Relaxed structures from a DFT study of one Ni atom on free-standing pristine monolayer h-BN, at 4% biaxial tension

They can include metastable forms and reference structures, such as a clean host or a free molecule. Learned potentials proposed many of the starting structures, and made any amorphous part.

A slab (B36N36Ni, net moment 2 μB), relaxed in r2SCAN+rVV10:
73
Lattice="15.5963 0 0 -7.7981 13.5068 0 0 0 14" pbc="T T F"
N 14.295 0.75 6.091
N 1.316 0.746 6.186
N 3.904 0.749 6.182
N 6.497 0.749 6.182
N 9.091 0.749 6.182
N 11.679 0.747 6.186
B 0.022 1.514 6.231
B 2.607 1.5 6.184
B 5.2 1.5 6.182
B 7.795 1.5 6.182
B 10.388 1.5 6.184
B 12.972 1.514 6.229
N 0.004 3.018 6.187
N 2.602 3.003 6.187
N 5.199 3.001 6.183
N 7.796 3.001 6.183
N 10.393 3.003 6.186
N 12.99 3.018 6.186
B -1.301 3.761 6.181
B 1.302 3.759 6.184
B 3.899 3.752 6.184
B 6.497 3.752 6.183
B 9.096 3.752 6.184
B 11.693 3.759 6.184
N -1.301 5.259 6.178
N 1.301 5.258 6.182
N 3.899 5.253 6.183
N 6.497 5.252 6.183
N 9.096 5.253 6.183
N 11.694 5.258 6.182
B -2.601 6.007 6.179
B 0 6.007 6.179
B 2.6 6.005 6.182
B 5.198 6.003 6.183
B 7.797 6.003 6.183
B 10.395 6.005 6.182
N -2.6 7.506 6.18
N -0.001 7.506 6.18
N 2.598 7.504 6.182
N 5.197 7.502 6.183
N 7.798 7.502 6.183
N 10.397 7.504 6.182
B -3.9 8.254 6.18
B -1.301 8.255 6.179
B 1.298 8.254 6.18
B 3.897 8.252 6.182
B 6.497 8.253 6.184
B 9.098 8.252 6.182
N 3.894 9.75 6.182
N 9.101 9.75 6.182
N -3.898 9.753 6.18
N -1.301 9.754 6.179
N 1.297 9.753 6.18
N 6.497 9.751 6.187
B -5.197 10.502 6.179
B -2.599 10.504 6.179
B -0.002 10.504 6.179
B 2.595 10.502 6.179
B 5.193 10.498 6.185
B 7.802 10.498 6.185
N -5.194 12.002 6.178
N -2.598 12.004 6.18
N -0.003 12.004 6.18
N 2.592 12.002 6.178
N 5.186 11.993 6.187
N 7.809 11.993 6.187
B 6.497 12.73 6.233
B -6.491 12.751 6.181
B -3.896 12.755 6.179
B -1.301 12.756 6.18
B 1.295 12.755 6.179
B 3.89 12.751 6.181
Ni 14.296 0.75 7.909

A slab (B36N36Ni), relaxed in r2SCAN+rVV10:
73
Lattice="15.5963 0 0 -7.7981 13.5068 0 0 0 14" pbc="T T F"
N 1.281 0.739 6.091
N 3.897 0.736 6.184
N 6.486 0.739 6.178
N 9.079 0.739 6.178
N 11.672 0.739 6.178
N 14.26 0.736 6.184
B -0.043 1.504 6.23
B 2.604 1.504 6.231
B 5.188 1.49 6.181
B 7.781 1.49 6.178
B 10.376 1.49 6.178
B 12.969 1.49 6.181
N -0.025 3.008 6.184
N 2.586 3.008 6.184
N 5.183 2.993 6.183
N 7.78 2.991 6.179
N 10.377 2.991 6.179
N 12.974 2.993 6.183
B -1.322 3.749 6.181
B 3.883 3.749 6.181
B 6.48 3.742 6.18
B 9.079 3.742 6.179
B 11.677 3.742 6.18
B 1.281 3.751 6.178
N -1.321 5.248 6.178
N 1.281 5.25 6.175
N 3.882 5.248 6.178
N 6.48 5.243 6.179
N 9.079 5.242 6.18
N 11.677 5.243 6.179
B -2.62 5.995 6.178
B -0.02 5.997 6.176
B 2.581 5.997 6.176
B 5.181 5.995 6.178
B 7.779 5.992 6.179
B 10.378 5.992 6.179
N -2.618 7.494 6.178
N -0.019 7.496 6.176
N 2.58 7.496 6.176
N 5.179 7.494 6.178
N 7.779 7.492 6.179
N 10.379 7.492 6.179
B -3.917 8.242 6.178
B -1.318 8.244 6.176
B 1.281 8.245 6.175
B 3.88 8.244 6.176
B 6.478 8.242 6.178
B 9.079 8.242 6.18
N -3.914 9.74 6.178
N -1.317 9.744 6.176
N 1.281 9.745 6.176
N 3.878 9.744 6.176
N 6.475 9.74 6.178
N 9.079 9.741 6.183
B -5.213 10.488 6.181
B -2.616 10.492 6.176
B -0.018 10.494 6.175
B 2.579 10.494 6.175
B 5.177 10.492 6.176
B 7.774 10.488 6.181
N -5.206 11.983 6.185
N -2.613 11.992 6.175
N -0.017 11.994 6.176
N 2.578 11.994 6.176
N 5.174 11.992 6.175
N 7.768 11.983 6.184
B -6.518 12.719 6.228
B -3.91 12.742 6.178
B -1.315 12.745 6.176
B 1.281 12.746 6.176
B 3.876 12.745 6.176
B 6.471 12.742 6.178
Ni 1.28 0.748 7.909

A slab (B36N36Ni, net moment 2 μB), relaxed in r2SCAN+rVV10:
73
Lattice="15.5963 0 0 -7.7981 13.5068 0 0 0 14" pbc="T T F"
N -0.001 2.982 6.09
N 1.31 0.717 6.185
N 3.904 0.726 6.177
N 6.499 0.729 6.178
N 9.094 0.729 6.178
N 11.69 0.726 6.177
N 14.284 0.717 6.185
B -0.001 1.453 6.23
B 2.606 1.475 6.18
B 5.202 1.479 6.178
B 7.797 1.48 6.178
B 10.392 1.479 6.178
B 12.987 1.475 6.18
N 2.615 2.978 6.186
N 5.204 2.98 6.18
N 7.797 2.981 6.18
N 10.39 2.98 6.18
N 12.978 2.978 6.186
B -1.324 3.745 6.23
B 1.322 3.745 6.23
B 3.906 3.731 6.183
B 6.499 3.732 6.18
B 9.094 3.732 6.18
B 11.688 3.731 6.183
N -1.307 5.249 6.185
N 1.304 5.249 6.185
N 3.901 5.234 6.185
N 6.498 5.232 6.182
N 9.095 5.232 6.182
N 11.693 5.234 6.185
B -2.604 5.99 6.183
B -0.001 5.992 6.179
B 2.602 5.99 6.183
B 5.199 5.983 6.183
B 7.797 5.983 6.181
B 10.395 5.983 6.183
N -2.603 7.489 6.18
N -0.001 7.49 6.177
N 2.6 7.489 6.18
N 5.198 7.484 6.182
N 7.797 7.483 6.182
N 10.395 7.484 6.182
B -3.902 8.236 6.18
B -1.302 8.238 6.178
B 1.299 8.238 6.178
B 3.899 8.236 6.18
B 6.497 8.234 6.181
B 9.096 8.234 6.181
N -3.9 9.735 6.18
N -1.301 9.737 6.179
N 1.298 9.737 6.179
N 3.897 9.735 6.18
N 6.497 9.733 6.182
N 9.097 9.733 6.182
B -5.199 10.483 6.18
B -2.6 10.485 6.179
B -0.001 10.486 6.178
B 2.598 10.485 6.179
B 5.196 10.483 6.18
B 7.797 10.484 6.183
N -5.196 11.981 6.18
N -2.599 11.984 6.178
N -0.001 11.986 6.178
N 2.596 11.984 6.178
N 5.193 11.981 6.18
N 7.797 11.982 6.185
B -6.495 12.729 6.183
B -3.897 12.733 6.178
B -1.3 12.735 6.178
B 1.297 12.735 6.178
B 3.895 12.733 6.178
B 6.492 12.729 6.183
Ni -0.001 2.98 7.91

A slab (B36N36Ni, net moment 2 μB), relaxed in r2SCAN+rVV10:
73
Lattice="15.5963 0 0 -7.7981 13.5068 0 0 0 14" pbc="T T F"
N 1.29 0.755 6.091
N 3.906 0.752 6.185
N 6.494 0.754 6.18
N 9.088 0.755 6.18
N 11.681 0.754 6.18
N 14.269 0.752 6.185
B -0.034 1.52 6.23
B 2.612 1.519 6.23
B 5.197 1.505 6.183
B 7.79 1.506 6.18
B 10.385 1.506 6.18
B 12.978 1.505 6.183
N -0.016 3.023 6.185
N 2.595 3.023 6.185
N 5.192 3.009 6.185
N 7.789 3.007 6.181
N 10.386 3.007 6.182
N 12.983 3.009 6.185
B -1.313 3.765 6.183
B 1.289 3.767 6.179
B 3.892 3.765 6.182
B 6.489 3.758 6.182
B 9.088 3.757 6.181
B 11.686 3.758 6.182
N -1.312 5.264 6.18
N 1.29 5.265 6.176
N 3.891 5.264 6.18
N 6.489 5.259 6.181
N 9.088 5.258 6.182
N 11.686 5.259 6.182
B -2.611 6.01 6.18
B -0.011 6.012 6.177
B 2.59 6.012 6.177
B 5.19 6.01 6.18
B 7.788 6.008 6.181
B 10.387 6.008 6.181
N -2.609 7.509 6.18
N -0.01 7.511 6.178
N 2.589 7.511 6.178
N 5.188 7.509 6.179
N 7.788 7.508 6.181
N 10.388 7.508 6.181
B -3.908 8.257 6.18
B -1.309 8.26 6.178
B 1.29 8.261 6.177
B 3.889 8.26 6.178
B 6.487 8.257 6.18
B 9.088 8.258 6.182
N -3.905 9.755 6.18
N -1.308 9.759 6.178
N 1.29 9.76 6.178
N 3.887 9.759 6.178
N 6.484 9.755 6.179
N 9.088 9.756 6.185
B -5.204 10.504 6.183
B -2.607 10.508 6.177
B -0.009 10.51 6.177
B 2.588 10.51 6.177
B 5.186 10.508 6.177
B 7.783 10.504 6.182
N -5.197 11.998 6.185
N -2.603 12.008 6.176
N -0.008 12.01 6.178
N 2.587 12.01 6.178
N 5.183 12.008 6.176
N 7.776 11.998 6.185
B -6.509 12.735 6.23
B -3.901 12.757 6.179
B -1.306 12.76 6.177
B 1.29 12.761 6.178
B 3.885 12.76 6.177
B 6.48 12.757 6.179
Ni 1.285 0.758 7.909

A slab (B36N36Ni, net moment 2 μB), relaxed in r2SCAN+rVV10:
73
Lattice="15.5963 0 0 -7.7981 13.5068 0 0 0 14" pbc="T T F"
Ni 14.774 0.476 5.99
N 1.318 0.739 8.004
N 3.913 0.741 8.003
N 6.51 0.741 8.002
N 9.107 0.742 8.002
N 11.704 0.743 8.005
N 14.301 0.745 8.001
B 0.025 1.509 7.961
B 2.617 1.493 7.999
B 5.211 1.492 8.001
B 7.807 1.492 8.001
B 10.402 1.494 8.002
B 12.985 1.504 8.009
N 0.014 3.004 8.001
N 2.612 2.994 7.998
N 5.21 2.993 8.001
N 7.808 2.993 8.001
N 10.406 2.994 8.003
N 13.004 2.995 8.006
B -1.287 3.748 8.001
B 1.314 3.749 7.999
B 3.911 3.744 7.999
B 6.509 3.743 8
B 9.106 3.744 8.001
B 11.703 3.747 8.002
N -1.29 5.245 8.002
N 1.312 5.247 8.001
N 3.91 5.244 8
N 6.509 5.243 8
N 9.108 5.244 8
N 11.706 5.245 8.001
B -2.59 5.995 8.001
B 0.012 5.996 8
B 2.611 5.995 8
B 5.209 5.994 7.999
B 7.808 5.994 7.999
B 10.406 5.995 8
N -2.589 7.495 8.001
N 0.01 7.495 8.001
N 2.61 7.495 8
N 5.209 7.494 7.999
N 7.809 7.494 7.999
N 10.408 7.494 8.001
B -3.888 8.244 8.001
B -1.289 8.245 8.001
B 1.31 8.245 8
B 3.909 8.243 7.999
B 6.509 8.243 7.997
B 9.109 8.243 8
N -3.888 9.745 8.003
N -1.289 9.746 8.002
N 1.31 9.745 8.001
N 3.908 9.743 8
N 6.509 9.743 7.997
N 9.11 9.743 8.001
B -5.187 10.494 8.004
B -2.588 10.496 8.002
B 0.01 10.496 8.001
B 2.609 10.494 8
B 5.206 10.49 7.997
B 7.811 10.489 7.997
N -5.185 11.995 8.01
N -2.588 11.997 8.004
N 0.01 11.997 8.002
N 2.608 11.996 8.002
N 5.201 11.988 8
N 7.814 11.991 8.003
B -6.48 12.743 8.009
B -3.886 12.747 8.005
B -1.289 12.747 8.002
B 1.309 12.747 8.001
B 3.906 12.742 8.001
B 6.502 12.726 7.96
